Relaxed surfaces of Ge3Ga16Zn4HgAs24 (P2)

Miller indices refer to the conventional cell with roughly a = 8.0 Å, b = 5.7 Å, c = 24.1 Å, beta = 90.2°. A slab's termination, or an adsorbate's site, needn't be the most stable one. Unless it was free, the lattice is the bulk crystal's, which may come from another functional.

A (001) slab (24 As, 16 Ga, 3 Ge, 1 Hg and 4 Zn atoms), relaxed in r2SCAN with the first 24 atoms held:
48
Lattice="5.6826 0 0 0 8.0129 0 0 0 36.2948" pbc="T T F"
Ge 0.006 0 13.089
As 4.251 2.007 13.111
Ga 0.008 4.006 13.089
As 4.251 6.006 13.068
As 1.441 0.03 15.083
Zn 2.849 2.009 15.098
As 1.448 3.994 15.079
Ga 2.845 6.021 15.093
Ga 0.019 0.017 17.084
As 4.255 2.018 17.076
Ge 0.001 4.026 17.076
As 4.25 6.032 17.113
As 1.452 0.005 19.044
Ga 2.814 2.027 19.083
As 1.424 4.056 19.074
Zn 2.844 6.037 19.109
Ga 0.01 0.021 21.038
As 4.253 2.033 21.081
Ga 5.648 4.039 21.062
As 4.27 6.036 21.071
As 1.484 0.026 22.99
Ga 2.829 2.054 23.081
As 1.377 4.038 23.077
Ga 2.858 6.017 23.065
As 1.339 7.99 6.907
As 1.183 4.015 6.958
Zn 2.439 2.028 7.497
Ga 2.454 5.985 7.574
Ga 0.069 8.009 8.972
As 4.259 1.974 9.062
Ge 0.019 3.977 9.079
As 4.298 6.003 9.14
Ga 2.852 1.981 11.086
As 1.45 4.012 11.11
Zn 2.836 6.017 11.09
As 1.415 7.991 11.076
Hg 0.046 0.02 25.148
As 4.153 2.11 25.137
Ga 5.673 4.037 25.104
As 4.143 5.955 25.146
As 1.425 4.033 27.124
As 1.564 0.026 27.257
Ga 2.907 2.067 27.273
Ga 2.905 5.999 27.284
Ga 5.359 0.028 28.723
Ga 5.325 4.032 28.744
As 4.162 2.032 29.394
As 4.168 6.034 29.4

A (012) slab (48 As, 32 Ga, 6 Ge, 2 Hg and 8 Zn atoms), relaxed in r2SCAN with the first 32 atoms held:
96
Lattice="8.0129 0 0 0.0593 26.6313 0 0 0 23.2266" pbc="T T F"
Zn 2.009 3.026 10.54
Ga 6.021 3.023 10.535
Ga 0.021 9.61 10.508
Ga 4.039 9.651 10.477
Ga 6.018 16.388 10.54
Ge 4.046 23.026 10.545
Ga 2.056 16.39 10.573
Ga 8.055 23.01 10.558
As 6.006 0.592 10.941
As 4.056 7.229 10.948
As 2.112 13.963 10.862
As 5.96 13.972 10.866
As 2.007 0.631 10.96
As 8.018 7.191 10.961
As 0.055 20.626 11.017
As 4.016 20.612 10.98
Ga 2.027 6.644 12.209
Zn 6.037 6.655 12.248
Ga 4.036 13.318 12.24
Zn 2.036 19.974 12.249
Ga 6.046 20.01 12.233
Ge 0 -0.003 12.251
Hg 0.03 13.3 12.278
Ga 4.066 26.628 12.253
As 4.038 10.87 12.615
As 2.018 4.214 12.656
As 6.032 4.25 12.667
As 0.026 10.746 12.674
As 2.036 17.59 12.701
As 6.039 17.589 12.681
As 4.078 24.214 12.707
As 8.042 24.214 12.698
As 8.031 12.93 7.12
As 4.051 13.167 7.145
As 5.991 6.361 7.24
As 2.002 19.771 7.175
As 6.073 19.766 7.2
As 3.999 26.497 7.225
As 2.04 6.317 7.317
As 0.083 26.511 7.295
Ga 4.709 2.033 7.593
Ge 7.224 2.039 7.571
Hg 8.006 15.363 7.651
Zn 6.043 8.589 7.824
Zn 2.022 21.979 7.779
Ga 6.088 21.911 7.906
Ga 1.967 8.521 7.959
Ga 4.08 15.299 7.97
Ga 1.988 12.909 8.623
Ga 6.088 12.821 8.676
Ga 3.974 19.645 8.659
Zn 5.993 26.222 8.655
Ga 2.074 26.282 8.701
Ge 4.093 6.016 8.782
Ga 7.93 5.994 8.79
Ga 0.103 19.572 8.782
As 2.042 23.781 9.24
As 0.036 3.584 9.258
As 3.988 3.624 9.272
As 2.024 10.431 9.275
As 6.04 10.394 9.259
As 4.042 17.206 9.309
As 6.058 23.801 9.279
As 8.037 17.176 9.363
Ge 4.091 3.652 13.936
Ga 7.95 3.571 14.029
Ga 2.084 10.308 14.004
Ga 5.986 10.421 13.994
Ga 2.089 23.728 14.031
Ga 0.096 17.075 14.077
Ga 3.984 17.252 14.054
Zn 6.035 23.582 14.072
As 5.985 7.998 14.34
As 4.025 14.732 14.282
As 2.138 21.314 14.31
As 3.892 1.289 14.37
As 5.995 21.109 14.434
As 7.98 1.097 14.467
As 2.014 7.757 14.452
As 8.024 14.58 14.667
Ga 0.159 20.256 15.137
Ga 5.836 0.126 15.208
Ga 4.137 6.787 15.204
Ga 7.863 6.779 15.165
Ga 2.13 13.545 15.213
Ga 5.908 13.557 15.231
Zn 2.004 0.101 15.327
Ge 3.915 20.674 15.953
As 4.742 4.647 16.158
As 7.271 4.681 16.192
As 2.756 11.407 16.151
As 5.291 11.427 16.167
As 0.767 18.18 16.204
As 3.296 18.206 16.211
As 2.783 24.68 16.221
As 5.307 24.705 16.198
